Relaxed structures from a DFT study of one Kr atom in amorphous SiO2 of low density

They can include metastable forms, forms that only their symmetry keeps from distorting, and reference structures, such as a clean host or a free molecule. Many lattices were held, and may come from another functional. Learned potentials proposed many of the starting structures, and made any amorphous part.

A cell of the film with one added Kr (1 Kr, 72 O and 36 Si atoms), relaxed in r2SCAN+rVV10:
109
Lattice="12.0063 -0.0987 -0.417 -0.0958 12.1549 0.129 -0.4126 0.1279 12.502" pbc="T T T"
O 10.188 1.204 -0.214
O 7.908 2.517 -0.078
Si 7.572 4.076 -0.038
O 1.881 4.342 0.017
Si 10.809 10.118 0.104
O 11.818 11.394 0.124
O 1.626 7.004 0.293
O 11.695 8.777 0.277
O 7.884 12.047 0.283
O 8.908 4.936 0.35
O 0.763 1.861 0.497
Si 0.592 3.472 0.503
Si 1.276 8.527 0.711
O 7.23 9.53 0.7
Si 7.124 7.919 0.774
O 6.455 4.316 1.113
Kr 4.517 1.221 1.196
O 9.685 10.314 1.253
Si 8.116 10.767 1.259
O 8.513 7.338 1.398
Si 9.114 5.86 1.679
O 5.869 7.526 1.724
O 0.206 3.986 1.968
O 10.667 5.967 2.081
O 1.806 8.687 2.229
Si 6.731 4.471 2.698
O 8.222 5.145 2.849
O 7.689 11.127 2.791
Si -0.021 5.23 2.957
O 1.247 6.225 3.031
Si 5.296 7.028 3.16
O 3.712 7.223 3.248
O 5.596 5.437 3.308
Si 2.143 7.547 3.336
O 6.732 3.004 3.369
O 8.555 1.088 4.014
O 11.742 4.452 3.975
Si 8.328 11.611 4.209
O 6.032 7.861 4.358
O 9.69 10.736 4.4
O 8.656 8.249 4.496
Si 7.526 2.244 4.551
O 11.302 8.588 4.682
O 1.799 8.083 4.821
Si 9.861 9.236 5.011
Si 7.356 7.579 5.242
O 8.32 3.377 5.363
Si 11.401 5.007 5.442
O 7.394 5.963 5.391
O 6.444 1.529 5.521
O 9.869 5.462 5.523
O 7.441 11.328 5.56
Si 0.55 7.967 5.843
Si 8.438 4.866 5.945
O 0.29 6.405 6.165
Si 6.508 0.109 6.295
O 4.983 11.515 6.303
O 11.622 3.808 6.473
O 9.768 9.326 6.629
O 7.398 8.199 6.76
O 3.269 9.574 7.115
O 2.553 12.127 7.197
O 0.881 8.646 7.277
Si 3.799 11.083 7.293
O 8.226 4.743 7.549
Si 8.815 8.422 7.561
O 6.92 0.432 7.847
O 1.354 2.205 7.831
O 9.517 6.984 7.844
O 10.796 1.674 7.886
Si -0.072 2.929 8.103
Si 2.227 8.847 8.139
Si 1.85 0.728 8.26
Si 8.762 5.795 8.651
O 2.854 7.443 8.662
Si 11.123 0.371 8.814
O 4.413 11.125 8.789
O 0.424 12.026 8.785
O 9.806 11.48 8.918
O 8.666 9.1 8.991
Si 6.954 0.343 9.477
O 2.9 0.89 9.498
O -0.002 3.777 9.468
O 7.617 6.515 9.514
O 1.966 9.741 9.492
O 9.747 5.001 9.619
O 5.063 6.543 9.787
Si 8.883 10.459 9.789
O 7.376 11.012 9.986
Si 4.035 12.077 10.045
Si 11.202 4.59 10.105
Si 3.598 7.111 10.068
O 5.523 0.696 10.186
O 11.436 0.856 10.321
O 8.02 1.291 10.274
Si 6.44 6.323 10.586
O 0.13 5.985 10.783
O 2.778 6.017 10.917
O 3.674 8.465 10.972
Si 2.68 9.746 10.976
O 6.542 4.784 11.096
O 9.607 10.183 11.193
O 3.526 11.104 11.231
O 11.008 3.813 11.511
Si 1.423 5.912 11.765
O 6.527 7.385 11.807
Si 11.282 0.864 11.923
Si 8.211 1.312 11.904
O 1.594 9.638 12.158

A cell of the film with one added Kr (1 Kr, 72 O and 36 Si atoms), relaxed in r2SCAN+rVV10:
109
Lattice="12.0063 -0.0987 -0.417 -0.0958 12.1549 0.129 -0.4126 0.1279 12.502" pbc="T T T"
O 10.189 1.183 -0.232
O 7.915 2.504 -0.097
Si 7.577 4.062 -0.057
O 1.867 4.331 0.002
Si 10.808 10.103 0.087
O 11.818 11.377 0.107
O 8.91 4.924 0.333
O 1.626 6.994 0.281
O 11.693 8.763 0.264
O 7.881 12.034 0.268
O 0.759 1.847 0.484
Si 0.582 3.458 0.489
Si 1.274 8.517 0.701
O 7.23 9.515 0.679
Si 7.121 7.904 0.755
O 6.456 4.297 1.091
O 9.683 10.302 1.236
Si 8.114 10.752 1.242
O 8.508 7.322 1.383
Si 9.112 5.845 1.664
O 5.864 7.515 1.705
O 0.194 3.972 1.954
O 10.663 5.956 2.071
O 1.8 8.674 2.222
Si 6.728 4.452 2.676
O 8.219 5.125 2.83
O 7.686 11.108 2.774
Si -0.024 5.217 2.944
O 1.246 6.208 3.016
Si 5.293 7.012 3.141
O 3.71 7.209 3.231
O 6.725 2.985 3.348
O 5.594 5.421 3.282
Si 2.141 7.53 3.325
O 8.55 1.071 3.996
O 11.744 4.439 3.963
Si 8.325 11.594 4.192
O 6.03 7.842 4.34
O 9.686 10.718 4.383
Si 7.52 2.227 4.532
O 8.655 8.229 4.478
O 11.302 8.575 4.662
O 1.799 8.063 4.812
Si 9.859 9.219 4.992
Si 7.353 7.56 5.225
O 8.314 3.359 5.344
Si 11.399 4.994 5.429
O 7.389 5.944 5.373
O 6.44 1.512 5.503
O 9.864 5.441 5.508
O 7.439 11.313 5.545
Si 0.546 7.955 5.83
Si 8.433 4.847 5.928
Kr 3.713 4.966 6.228
O 0.279 6.396 6.158
Si 6.506 0.094 6.28
O 4.982 11.499 6.29
O 11.625 3.793 6.458
O 9.767 9.306 6.61
O 7.396 8.181 6.742
O 3.258 9.569 7.101
O 2.558 12.128 7.184
O 0.873 8.638 7.264
Si 3.796 11.075 7.28
O 8.22 4.723 7.532
Si 8.814 8.403 7.544
O 6.917 0.419 7.831
O 1.358 2.202 7.831
O 9.513 6.964 7.829
O 10.797 1.665 7.875
Si -0.072 2.922 8.094
Si 2.219 8.841 8.126
Si 1.852 0.722 8.249
Si 8.75 5.779 8.635
O 2.847 7.437 8.648
Si 11.126 0.359 8.798
O 4.41 11.111 8.777
O 0.426 12.016 8.766
O 9.809 11.466 8.902
O 8.669 9.085 8.972
Si 6.953 0.327 9.461
O 2.901 0.877 9.49
O -0.013 3.778 9.453
O 7.601 6.504 9.486
O 1.961 9.732 9.483
O 9.727 4.986 9.613
O 5.049 6.522 9.777
Si 8.885 10.444 9.771
O 7.377 10.996 9.967
Si 4.035 12.062 10.035
Si 11.185 4.58 10.096
Si 3.586 7.097 10.054
O 5.524 0.679 10.174
O 11.443 0.842 10.305
O 8.021 1.275 10.256
Si 6.431 6.307 10.568
O 0.105 5.979 10.782
O 2.756 6.003 10.893
O 3.666 8.449 10.961
Si 2.676 9.733 10.967
O 6.545 4.769 11.076
O 9.607 10.166 11.176
O 3.527 11.09 11.222
O 10.996 3.793 11.497
Si 1.408 5.902 11.751
O 6.523 7.369 11.789
Si 11.283 0.848 11.906
Si 8.213 1.296 11.887
O 1.594 9.631 12.152

A cell of the film with one added Kr (1 Kr, 72 O and 36 Si atoms), relaxed in r2SCAN+rVV10:
109
Lattice="12.0063 -0.0987 -0.417 -0.0958 12.1549 0.129 -0.4126 0.1279 12.502" pbc="T T T"
O 10.188 1.22 -0.24
O 7.909 2.536 -0.109
Si 7.575 4.095 -0.071
O 1.874 4.362 -0.02
Si 10.808 10.137 0.071
O 11.818 11.412 0.09
O 11.695 8.796 0.246
O 8.911 4.954 0.316
O 1.626 7.025 0.261
O 7.882 12.066 0.255
O 0.762 1.879 0.466
Si 0.59 3.49 0.473
Si 7.126 7.936 0.739
Si 1.276 8.548 0.678
O 7.232 9.547 0.666
Kr 4.552 1.292 1.033
O 6.457 4.337 1.078
O 9.685 10.334 1.221
Si 8.115 10.784 1.229
O 8.516 7.356 1.361
Si 9.117 5.878 1.644
O 5.873 7.543 1.69
O 0.21 4.003 1.94
O 10.669 5.985 2.047
O 1.806 8.708 2.197
Si 6.733 4.489 2.664
O 8.223 5.165 2.814
O 7.687 11.141 2.761
Si -0.018 5.249 2.926
O 1.249 6.245 3
Si 5.298 7.044 3.126
O 3.714 7.243 3.212
O 6.737 3.021 3.333
O 5.596 5.453 3.274
Si 2.146 7.567 3.303
O 11.744 4.473 3.945
O 8.558 1.105 3.979
Si 8.328 11.628 4.177
O 6.034 7.876 4.325
O 9.689 10.751 4.369
Si 7.533 2.263 4.516
O 8.658 8.264 4.46
O 11.305 8.606 4.644
O 1.804 8.104 4.788
Si 9.863 9.251 4.976
Si 7.358 7.594 5.208
O 8.332 3.396 5.324
Si 11.405 5.029 5.412
O 7.396 5.978 5.356
O 6.452 1.553 5.49
O 9.873 5.486 5.492
O 7.442 11.35 5.531
Si 0.553 7.989 5.808
Si 8.443 4.883 5.91
O 0.295 6.427 6.133
Si 6.511 0.133 6.266
O 4.983 11.545 6.274
O 11.625 3.83 6.443
O 9.772 9.338 6.595
O 7.402 8.214 6.725
O 3.268 9.605 7.082
O 0.882 8.671 7.241
O 2.555 12.16 7.171
Si 3.8 11.113 7.263
O 8.23 4.757 7.514
Si 8.818 8.436 7.529
O 6.921 0.456 7.818
O 1.355 2.233 7.815
O 9.518 6.998 7.817
O 10.794 1.695 7.854
Si -0.076 2.953 8.076
Si 2.227 8.873 8.103
Si 1.851 0.755 8.237
Si 8.755 5.811 8.62
O 2.856 7.468 8.622
Si 11.122 0.392 8.782
O 4.413 11.15 8.76
O 0.425 12.05 8.757
O 9.807 11.499 8.885
O 8.669 9.118 8.957
Si 6.955 0.362 9.448
O -0.017 3.803 9.44
O 2.901 0.912 9.477
O 7.604 6.534 9.47
O 1.966 9.763 9.459
O 9.729 5.018 9.601
O 5.054 6.554 9.759
Si 8.884 10.477 9.755
Si 3.59 7.129 10.032
O 7.376 11.029 9.952
Si 4.037 12.098 10.02
Si 11.187 4.61 10.082
O 5.525 0.715 10.161
O 8.023 1.308 10.245
O 11.432 0.879 10.29
Si 6.434 6.34 10.552
O 0.11 6.009 10.76
O 2.76 6.037 10.871
O 3.669 8.48 10.939
Si 2.679 9.764 10.944
O 6.545 4.802 11.062
O 9.606 10.201 11.161
O 3.529 11.119 11.201
O 10.999 3.83 11.486
Si 1.412 5.934 11.73
O 6.526 7.403 11.771
Si 11.281 0.883 11.892
Si 8.212 1.33 11.876
O 1.593 9.661 12.127

A cell of the film with one added Kr (1 Kr, 72 O and 36 Si atoms), relaxed in r2SCAN+rVV10:
109
Lattice="12.0063 -0.0987 -0.417 -0.0958 12.1549 0.129 -0.4126 0.1279 12.502" pbc="T T T"
O 10.185 1.202 -0.218
O 7.915 2.524 -0.056
Si 7.571 4.081 -0.017
O 1.88 4.341 0.045
Si 10.799 10.118 0.123
O 11.81 11.392 0.137
O 1.616 7.003 0.315
O 11.684 8.776 0.295
O 7.881 12.053 0.304
O 8.903 4.946 0.375
O 0.754 1.862 0.514
Si 0.584 3.473 0.517
Si 1.265 8.526 0.734
O 7.228 9.533 0.722
Si 7.121 7.923 0.799
O 6.447 4.314 1.128
O 9.681 10.319 1.276
Si 8.111 10.772 1.28
O 8.502 7.34 1.438
Si 9.104 5.86 1.711
O 5.857 7.529 1.738
O 0.184 3.989 1.977
O 10.656 5.969 2.118
O 1.789 8.684 2.255
Si 6.717 4.465 2.715
O 7.683 11.131 2.811
O 8.21 5.134 2.872
Si -0.03 5.226 2.977
O 1.241 6.218 3.05
Si 5.287 7.028 3.175
O 5.586 5.437 3.322
O 3.703 7.224 3.266
O 6.711 2.996 3.382
Si 2.133 7.542 3.358
O 8.546 1.092 4.035
O 11.744 4.44 3.993
Si 8.324 11.614 4.228
O 6.024 7.862 4.371
O 9.687 10.739 4.415
O 8.649 8.252 4.519
Si 7.506 2.24 4.568
O 11.295 8.59 4.713
O 1.788 8.074 4.845
Si 9.853 9.242 5.033
Si 7.345 7.584 5.261
O 8.291 3.377 5.383
O 7.381 5.969 5.416
O 6.426 1.516 5.531
Si 11.389 5 5.455
O 9.856 5.455 5.52
O 7.44 11.326 5.581
Si 0.54 7.961 5.869
Si 8.426 4.866 5.959
O 0.275 6.399 6.184
Si 6.499 0.1 6.313
O 4.981 11.495 6.325
O 11.599 3.804 6.491
O 9.75 9.344 6.65
O 7.381 8.21 6.776
O 3.262 9.562 7.146
O 2.549 12.116 7.205
O 0.875 8.632 7.306
Si 3.793 11.071 7.314
O 8.232 4.743 7.566
Si 8.799 8.433 7.577
O 1.341 2.194 7.825
O 9.507 6.996 7.846
O 6.906 0.432 7.864
O 10.785 1.672 7.908
Kr 4.867 3.54 8.042
Si -0.08 2.923 8.114
Si 2.219 8.837 8.17
Si 1.838 0.72 8.261
Si 8.768 5.802 8.661
O 2.846 7.436 8.703
Si 11.118 0.365 8.829
O 4.401 11.122 8.813
O 0.41 12.018 8.782
O 9.795 11.481 8.946
O 8.649 9.103 9.01
Si 6.936 0.347 9.495
O 2.88 0.886 9.507
O 0.012 3.77 9.477
O 7.625 6.512 9.534
O 1.955 9.737 9.52
O 9.771 5.018 9.618
O 5.073 6.567 9.813
Si 8.868 10.461 9.812
O 7.362 11.018 10.008
Si 11.22 4.593 10.109
Si 3.604 7.119 10.105
Si 4.017 12.08 10.063
O 5.504 0.697 10.207
O 11.452 0.849 10.333
O 7.998 1.301 10.289
Si 6.449 6.329 10.608
O 0.158 5.981 10.788
O 2.803 6.019 10.966
O 3.672 8.477 11.002
Si 2.669 9.751 11.004
O 6.543 4.789 11.115
O 9.589 10.178 11.217
O 3.506 11.116 11.255
O 11.012 3.818 11.514
Si 1.434 5.911 11.792
O 6.54 7.388 11.831
Si 11.281 0.862 11.932
Si 8.205 1.316 11.918
O 1.588 9.64 12.188

A cell of the film with one added Kr (1 Kr, 72 O and 36 Si atoms), relaxed in r2SCAN+rVV10:
109
Lattice="12.4494 0.5335 -0.5064 0.535 12.3085 0.1234 -0.499 0.114 12.1183" pbc="T T T"
O 7.395 6.504 -0.128
O 11.624 1.928 -0.031
Si 7.788 3.298 0.049
Si 11.584 10.513 0.037
Si 4.272 9.17 0.07
Si 10.78 3.227 0.423
O 9.212 2.824 0.676
O 11.17 6.373 0.655
Si 6.344 5.659 0.79
O 2.917 9.684 0.784
O 10.361 10.082 0.999
O 6.963 4.197 1.119
O 1.228 7.666 1.226
Si 2.054 6.271 1.268
O 5.174 8.56 1.269
O 0.439 10.136 1.496
O 11.478 3.98 1.694
Si 1.693 9.153 1.686
Si 11.989 5.53 1.797
O 1.134 5.137 1.964
O 3.43 6.596 2.072
O 6.026 6.342 2.225
Si 4.817 7.405 2.361
Si 10.293 9.87 2.599
O 8.745 9.585 3.021
O 11.267 8.663 3.053
O 2.14 9.08 3.227
O 11.706 6.112 3.275
O 10.786 11.208 3.397
O 4.629 8.125 3.785
O 6.638 10.899 4.037
Si 11.686 7.507 4.101
O 3.964 10.664 4.094
Si 3.417 9.135 4.207
Si 7.962 10.025 4.369
O 9.519 0.932 4.803
Si 5.266 11.234 4.845
Si 10.387 11.661 4.901
O 4.697 0.521 5.027
O 7.506 8.758 5.249
O 0.693 7.242 5.254
O 10.584 7.475 5.287
O 9.011 10.878 5.287
O 7.026 1.649 5.549
O 9.026 3.326 5.75
O 2.925 8.65 5.651
Si 8.614 1.763 5.843
O 11.56 11.304 5.945
Si 5.605 1.221 6.186
Kr 0.203 2.327 6.154
O 5.226 10.448 6.27
Si 1.704 7.872 6.358
O 4.831 2.493 6.807
O 7.546 5.273 6.806
Si 10.206 7.047 6.799
Si 7.448 8.474 6.839
Si 8.883 4.401 6.946
O 10.111 5.434 6.899
O 6.209 7.455 7.101
O 2.316 6.66 7.245
O 0.935 9.007 7.211
Si 12.481 10.8 7.157
O 8.853 7.792 7.265
O 8.917 1.215 7.351
O 6.412 12.408 7.468
Si 5.979 10.849 7.646
O 5.188 4.998 7.67
Si 6.437 5.988 7.736
O 7.231 9.82 7.735
O 11.368 7.451 7.822
O 2.919 4.029 7.901
Si 4.482 3.577 7.958
O 0.956 11.483 8.258
O 8.779 3.606 8.355
Si 2.39 5.495 8.376
O 11.595 10.278 8.428
Si 8.67 2.029 8.74
O 0.892 5.282 8.937
O 4.993 10.718 8.907
O 7.208 1.633 9.295
O 6.837 6.263 9.278
O 4.934 2.951 9.392
Si -0.102 6.41 9.5
O 3.342 5.976 9.6
Si 12.385 9.7 9.735
O 9.814 1.735 9.81
Si 1.38 11.671 9.831
O 0.672 7.759 9.954
O 2.941 12.077 9.952
Si 5.837 1.816 10.143
Si 4.464 11.548 10.194
O 4.939 0.48 10.301
O 11.623 6.368 10.283
O -0.119 0.421 10.476
O 9.074 6.577 10.592
O 1.126 10.23 10.551
Si 7.582 5.974 10.662
Si 10.929 1.105 10.778
O 7.576 4.362 10.879
O 11.353 9.543 10.974
Si 3.348 6.425 11.139
Si 10.421 5.987 11.243
O 3.504 8.043 11.178
O 10.339 4.375 11.299
O 10.833 12.022 11.408
O 4.476 10.528 11.451
O 6.321 2.226 11.643
O 1.974 5.956 11.881
O 4.53 5.675 11.96

A cell of the film with one added Kr (1 Kr, 72 O and 36 Si atoms), relaxed in r2SCAN+rVV10:
109
Lattice="12.4494 0.5335 -0.5064 0.535 12.3085 0.1234 -0.499 0.114 12.1183" pbc="T T T"
O 7.397 6.508 -0.126
O 11.625 1.93 -0.021
Si 11.583 10.516 0.042
Si 7.789 3.302 0.055
Si 4.271 9.176 0.076
Si 10.782 3.229 0.432
O 9.213 2.829 0.684
O 11.172 6.376 0.662
Si 6.345 5.664 0.793
O 2.917 9.692 0.789
O 10.36 10.084 1.003
O 6.962 4.202 1.123
O 1.23 7.672 1.234
Si 2.055 6.277 1.273
O 5.173 8.565 1.275
O 0.438 10.142 1.502
O 11.48 3.984 1.701
Si 1.693 9.161 1.692
Si 11.992 5.534 1.804
O 1.136 5.141 1.968
O 3.431 6.599 2.077
O 6.028 6.348 2.228
Si 4.818 7.41 2.366
Si 10.291 9.871 2.604
O 8.743 9.588 3.025
O 11.266 8.665 3.057
O 2.141 9.09 3.233
O 11.71 6.116 3.281
O 10.785 11.21 3.399
O 4.629 8.129 3.791
Kr 0.572 0.53 3.975
O 6.643 10.91 4.046
Si 11.689 7.512 4.106
O 3.972 10.669 4.094
Si 3.42 9.142 4.212
Si 7.963 10.029 4.375
O 9.523 0.933 4.811
Si 5.269 11.242 4.851
Si 10.39 11.662 4.904
O 4.695 0.528 5.037
O 0.695 7.251 5.258
O 10.588 7.48 5.294
O 7.503 8.763 5.252
O 9.016 10.878 5.293
O 7.029 1.651 5.556
O 2.927 8.66 5.656
Si 8.618 1.764 5.85
O 9.032 3.326 5.756
O 11.561 11.301 5.949
Si 5.608 1.225 6.194
O 5.224 10.454 6.275
Si 1.708 7.879 6.362
O 4.837 2.498 6.815
O 7.545 5.273 6.808
Si 10.206 7.051 6.804
Si 7.447 8.478 6.842
Si 8.884 4.404 6.949
O 10.111 5.437 6.902
O 6.209 7.457 7.105
O 2.32 6.665 7.248
O 0.94 9.011 7.22
Si 12.483 10.804 7.163
O 8.852 7.795 7.267
O 8.92 1.218 7.359
O 6.414 12.411 7.474
O 5.189 5.002 7.68
Si 6.439 5.99 7.74
O 7.229 9.822 7.741
Si 5.978 10.852 7.651
O 11.364 7.454 7.832
O 2.921 4.034 7.905
Si 4.483 3.581 7.965
O 0.956 11.489 8.265
O 8.783 3.611 8.36
Si 2.392 5.501 8.379
O 11.597 10.281 8.433
Si 8.671 2.034 8.746
O 0.893 5.288 8.938
O 4.991 10.723 8.912
O 7.207 1.64 9.299
O 6.845 6.268 9.281
O 4.932 2.956 9.401
Si -0.101 6.412 9.506
O 3.342 5.982 9.605
Si 12.386 9.703 9.741
O 9.813 1.74 9.819
Si 1.379 11.675 9.838
O 0.672 7.762 9.96
O 2.94 12.081 9.961
Si 5.837 1.82 10.149
Si 4.464 11.552 10.2
O 4.94 0.483 10.306
O 11.627 6.367 10.29
O -0.12 0.422 10.487
O 9.078 6.58 10.597
O 1.127 10.232 10.557
Si 7.586 5.977 10.666
Si 10.928 1.108 10.787
O 7.578 4.366 10.884
O 11.354 9.547 10.98
Si 3.348 6.431 11.143
Si 10.425 5.989 11.25
O 3.504 8.049 11.183
O 10.341 4.377 11.306
O 10.829 12.025 11.415
O 4.477 10.533 11.457
O 6.323 2.23 11.648
O 1.974 5.962 11.886
O 4.531 5.682 11.964

A cell of the film with one added Kr (1 Kr, 72 O and 36 Si atoms), relaxed in r2SCAN+rVV10:
109
Lattice="12.4494 0.5335 -0.5064 0.535 12.3085 0.1234 -0.499 0.114 12.1183" pbc="T T T"
O 5.028 5.564 -0.131
O 7.395 6.502 -0.107
O 11.633 1.927 -0.01
Si 7.793 3.298 0.077
Si 4.283 9.177 0.096
Si 11.59 10.515 0.06
Si 10.789 3.226 0.443
O 9.22 2.827 0.702
O 11.173 6.372 0.674
Si 6.345 5.659 0.814
O 2.921 9.68 0.806
O 10.367 10.085 1.021
O 6.964 4.197 1.143
Si 2.057 6.284 1.289
O 1.223 7.673 1.265
O 5.181 8.566 1.297
O 0.445 10.145 1.518
O 11.491 3.98 1.71
Si 1.697 9.161 1.714
Si 11.999 5.53 1.813
O 1.142 5.138 1.972
O 3.433 6.604 2.094
O 6.029 6.344 2.249
Si 4.822 7.409 2.386
Si 10.295 9.87 2.621
O 8.746 9.588 3.041
O 11.267 8.662 3.075
O 11.72 6.112 3.29
O 2.145 9.091 3.254
O 10.791 11.207 3.419
O 4.633 8.127 3.812
Si 11.692 7.505 4.119
O 3.97 10.665 4.128
O 6.642 10.9 4.068
Si 3.422 9.136 4.236
Si 7.967 10.024 4.393
O 9.529 0.929 4.831
Si 5.272 11.233 4.88
Si 10.393 11.657 4.924
O 4.7 0.519 5.064
O 0.697 7.244 5.274
O 10.59 7.465 5.305
O 7.515 8.755 5.271
O 9.017 10.875 5.31
O 7.033 1.644 5.574
O 2.931 8.645 5.678
O 9.034 3.322 5.775
Si 8.622 1.759 5.869
O 11.566 11.295 5.966
Si 5.615 1.218 6.218
O 5.234 10.446 6.304
Si 1.708 7.867 6.382
O 4.845 2.492 6.839
O 7.55 5.271 6.828
Si 10.216 7.041 6.819
O 10.116 5.428 6.923
Si 7.461 8.473 6.862
Si 8.887 4.399 6.97
O 6.219 7.457 7.125
O 0.941 9.001 7.237
Si 12.485 10.793 7.181
O 2.315 6.65 7.267
O 8.865 7.788 7.286
O 8.923 1.212 7.378
O 6.424 12.406 7.499
O 5.189 5.004 7.686
Si 5.994 10.846 7.677
Si 6.442 5.988 7.757
O 11.384 7.442 7.836
O 7.248 9.819 7.759
O 2.928 4.023 7.934
Si 4.493 3.58 7.985
O 0.959 11.479 8.279
O 8.781 3.605 8.379
Si 2.398 5.491 8.404
O 11.599 10.273 8.452
Si 8.677 2.028 8.765
O 5.015 10.711 8.943
O 0.904 5.275 8.972
O 7.218 1.629 9.327
O 6.84 6.258 9.301
O 4.955 2.964 9.42
Si -0.093 6.406 9.522
O 3.352 5.983 9.622
O 9.826 1.738 9.831
Si 12.39 9.697 9.759
Si 1.387 11.665 9.85
O 0.677 7.757 9.975
O 2.949 12.066 9.964
Si 5.846 1.819 10.171
Si 4.473 11.549 10.22
O 4.94 0.488 10.321
O 11.624 6.369 10.303
O -0.11 0.415 10.499
O 9.075 6.575 10.614
O 1.132 10.225 10.573
Si 7.584 5.971 10.685
Si 10.938 1.104 10.799
O 7.58 4.361 10.904
O 11.361 9.543 10.999
Si 3.357 6.439 11.159
O 3.53 8.055 11.193
O 10.346 4.373 11.317
Si 10.424 5.985 11.263
O 10.836 12.022 11.427
O 4.484 10.542 11.487
O 6.328 2.224 11.673
Kr 2.289 2.619 11.884
O 1.975 5.992 11.896

A cell of the film with one added Kr (1 Kr, 72 O and 36 Si atoms), relaxed in r2SCAN+rVV10:
109
Lattice="12.4494 0.5335 -0.5064 0.535 12.3085 0.1234 -0.499 0.114 12.1183" pbc="T T T"
O 5.036 5.564 -0.132
O 7.4 6.508 -0.096
O 11.633 1.936 -0.013
Si 7.793 3.302 0.072
Si 4.285 9.173 0.102
Si 11.59 10.521 0.064
Si 10.786 3.231 0.443
O 9.218 2.826 0.696
O 11.171 6.379 0.677
Si 6.349 5.66 0.819
O 2.933 9.697 0.815
O 10.368 10.099 1.03
O 6.969 4.198 1.145
O 1.241 7.677 1.242
Si 2.059 6.278 1.291
O 5.183 8.558 1.302
O 0.449 10.144 1.517
O 11.483 3.985 1.713
Si 1.704 9.163 1.708
Si 11.99 5.536 1.819
O 1.134 5.149 1.988
O 3.434 6.596 2.098
O 6.029 6.338 2.256
Si 4.821 7.403 2.392
Si 10.302 9.879 2.63
O 11.276 8.669 3.075
O 8.754 9.597 3.051
O 11.701 6.115 3.296
O 2.145 9.084 3.251
O 10.8 11.212 3.432
O 4.63 8.122 3.817
Si 11.691 7.511 4.122
O 3.973 10.664 4.117
O 6.647 10.912 4.069
Si 3.421 9.137 4.234
Si 7.97 10.036 4.399
O 9.525 0.941 4.826
Si 5.271 11.239 4.873
Si 10.396 11.669 4.933
O 4.691 0.525 5.058
O 0.703 7.235 5.27
O 10.592 7.49 5.311
O 7.51 8.767 5.274
O 9.021 10.884 5.319
O 7.026 1.643 5.567
O 2.924 8.659 5.678
O 9.012 3.336 5.766
Si 8.614 1.77 5.862
O 11.568 11.321 5.982
Si 5.607 1.225 6.211
O 5.228 10.453 6.297
Si 1.707 7.87 6.378
O 4.84 2.503 6.829
O 7.546 5.282 6.838
Si 10.209 7.055 6.82
Kr 0.021 2.305 6.948
O 10.11 5.442 6.909
Si 7.452 8.483 6.864
Si 8.884 4.41 6.965
O 6.212 7.465 7.128
O 0.923 8.995 7.23
Si 12.488 10.796 7.188
O 2.324 6.661 7.267
O 8.857 7.8 7.288
O 8.92 1.224 7.37
O 6.411 12.415 7.496
O 5.19 5.006 7.7
Si 5.982 10.854 7.672
Si 6.438 5.998 7.766
O 11.37 7.451 7.847
O 7.237 9.829 7.76
O 2.925 4.033 7.929
Si 4.488 3.582 7.984
O 0.984 11.46 8.291
O 8.793 3.614 8.375
Si 2.397 5.5 8.402
O 11.6 10.281 8.459
Si 8.68 2.037 8.76
O 4.998 10.719 8.934
O 0.898 5.287 8.961
O 7.218 1.642 9.319
O 6.834 6.276 9.309
O 4.94 2.952 9.416
Si -0.099 6.412 9.524
O 3.347 5.985 9.626
O 9.826 1.738 9.826
Si 12.386 9.701 9.768
Si 1.392 11.663 9.865
O 0.673 7.762 9.982
O 2.951 12.071 9.995
Si 5.846 1.818 10.166
Si 4.477 11.546 10.226
O 4.951 0.48 10.326
O 11.625 6.369 10.306
O -0.109 0.42 10.498
O 9.075 6.585 10.615
O 1.126 10.228 10.593
Si 7.583 5.982 10.69
Si 10.939 1.11 10.797
O 7.577 4.37 10.902
O 11.35 9.545 11.004
Si 3.354 6.429 11.166
O 3.511 8.047 11.211
O 10.339 4.381 11.319
Si 10.422 5.992 11.265
O 10.841 12.028 11.43
O 4.498 10.526 11.482
O 6.327 2.23 11.666
O 1.98 5.957 11.906
